Computed properties of CaGa3 (Pm-3m)

CaGa3 was derived from CaIn3 (Pm-3m; itself a constructed crystal) by replacing In by Ga.

How was it computed?
The geometry is from PBEsol (our DFT code, 420 eV cutoff) under symmetry constraints. Values from the machine-learned potential PET-OMat-S follow a separate relaxation.

Computing times, on virtual CPUs of a shared AMD EPYC server
Method | k-points | One run
PBEsol (our DFT code) | 9×9×9 | 11 s on 1 CPU
r2SCAN (our DFT code) | 9×9×9 | 21 s on 1 CPU
mTASK (VASP) | 9×9×9 | not given
HSE06 (our DFT code) | 7×7×7 | 40 s on 2 CPUs
PET-OMat-S | n/a | under 1 s on 1 CPU
One run is the wall time to compute the 4-atom cell from scratch, at fixed geometry with those k-points, plus any analysis of its bands, orbitals and charges, which differs between methods.

A machine-learned potential finds that this structure, once disturbed, distorts and gains at least 13 meV per atom. The plasma energy is the unscreened one, from the bands' slopes on the Fermi surface, which was sampled on a fine grid of its own, and not on the k-mesh. It is not the plasmon's energy, which is shifted by transitions between bands. Among metals that have been measured, Drude fits to optical data mostly come within 10% of such values for simple and noble metals. They are up to about 40% lower for transition metals and their compounds, and lower still for strongly correlated ones. The product ρλ of resistivity and mean free path follows from the Fermi surface alone, which was sampled on a fine grid of its own, and not on the k-mesh. It assumes one mean free path λ for all electrons, and gives neither ρ nor λ by itself. The smaller it is, the less resistivity a thin film's or wire's surfaces add. As a guide to real films it is rough: among metals that have been measured, fits to resistivity against thickness match it for some, and are larger for most, at times tenfold.

What does the calculation predict?
Property | PBEsol | PET-OMat-S
Formation energy (eV/atom) | −0.332 | −0.298
Volume per atom (Å³) | 19.26 | 20.66
Drude plasma energy (mean over directions), in eV | 7.51 | n/a
Resistivity times mean free path, ρλ (mean over directions), in 10⁻¹⁶ Ω m² | 9.06 | n/a

It has no band gap in PBEsol, and the states at the Fermi level are mainly Ga p. It has none in HSE06 either.

What is known of its stability?
At 0 K, PBEsol finds no imaginary vibration at the zone centre, though PET-OMat-S finds it unstable, with imaginary vibration in a supercell of 32 atoms (down to 67i cm⁻¹).

Where are the atoms?
Cubic, Pm-3m (No. 221), with a = 4.255 Å
Ca 1a (0, 0, 0)
Ga 3c (0, 1/2, 1/2)